Hf3Co4Al (R-3m)

This crystal was derived from Hf3Ru4Al (R-3m; itself a constructed crystal) by replacing Ru by Co.

Method
Structure relaxed by r2SCAN in our DFT code. Relaxed separately: the hybrid HSE06 (our DFT code), PBEsol (our DFT code) and the machine-learned potential PET-OMat-S.

Computing times, on virtual CPUs of a shared AMD EPYC server
Method | k-points | One run
r2SCAN (our DFT code) | 9×9×9 | 2.7 min on 1 CPU
PBEsol (our DFT code) | 9×9×9 | 1.9 min on 1 CPU
v2-sregTM (VASP) | 9×9×9 | not given
LAK (VASP) | 9×9×9 | not given
HSE06 (our DFT code) | 7×7×7 | 40 s on 16 CPUs
PET-OMat-S | n/a | under 1 s on 1 CPU
PBEsol+DMFT (w2dynamics) | 10×10×10 | not given
One run is the wall time to compute the 8-atom cell from scratch, at fixed geometry with those k-points, plus any analysis of its bands, orbitals and charges, which differs between methods. DMFT's k-points and times are for primitive cells, which can have fewer atoms, and one run covers its bands and all the iterations of its loop.

r2SCAN tends to overstate a metal's moments. HSE06 tends to make a metal's bands too wide and its moments too large, so a GGA is often nearer to measurement. The density of states is a broadened average over interpolated bands, and can be 20% or more from the value at the Fermi level itself. The spins were started parallel, and another order may lie lower.

Structure
Trigonal, R-3m (No. 166, hexagonal axes), with a = 4.362 Å, c = 21.543 Å
Al 3b (0, 0, 1/2)
Co 6c (0, 0, 0.1243), 6c (0, 0, 0.3755)
Hf 3a (0, 0, 0), 6c (0, 0, 0.2448)

Stability
At 0 K, PBEsol finds no imaginary vibration at the zone centre.

Properties
Property | r2SCAN | HSE06 | PBEsol | PET-OMat-S
Formation energy (eV/atom) | −0.486 | −0.572 | −0.466 | −0.474
Spin moment per atom (μB) | 0.38 | 0.40 | 0.34 | n/a
Volume per atom (Å³) | 14.79 | 15.28 | 14.33 | 14.80
Bulk modulus (GPa) | 164 | 125 | 172 | 154
Density of states at E_F (states/eV per atom) | 0.25 | 0.26 | 0.59 | n/a
Shear modulus (GPa) | 95 | 95 | 78 | 77
Debye temperature from elasticity (K) | 392 | 393 | 356 | 354
Highest phonon at Γ (cm⁻¹) | n/a | 259 | 280 | 264

It has no band gap in r2SCAN. It has none in HSE06 either. Local-orbital LDA in the program SIESTA disagrees on the density of states at E_F, giving 1.01 states/eV per atom. All-electron LDA in the program FLEUR disagrees on the density of states at E_F, giving 0.97 states/eV per atom. Dynamical mean-field theory (PBEsol+DMFT in w2dynamics; U = 7.3 eV and J = 0.88 eV on Co d) describes the paramagnet at 600 K. Such results depend on U and J. The paramagnet is a metal whose quasiparticles are damped, so its mass enhancement is rough. It has a mass enhancement of 1.9 and no large unscreened d moment.